Relaxed structures: V3As2Se3

In V3As2Se3, every As atom was replaced by P or Sb. Each began in the structure of V3As2Se3, and the atoms and the lattice relaxed within its symmetry.

V3Sb2Se3 (P-62m), held on the lattice of V3As2Se3, spin-polarized, relaxed in PBEsol (Quantum ESPRESSO):
{"group": "P-62m", "cell": {"a": 7.016, "c": 3.205}, "sites": [["Sb", "2c", "1/3", "2/3", 0], ["Se", "3g", 0, 0.7422, 0.5], ["V", "3g", 0, 0.3877, 0.5]]}
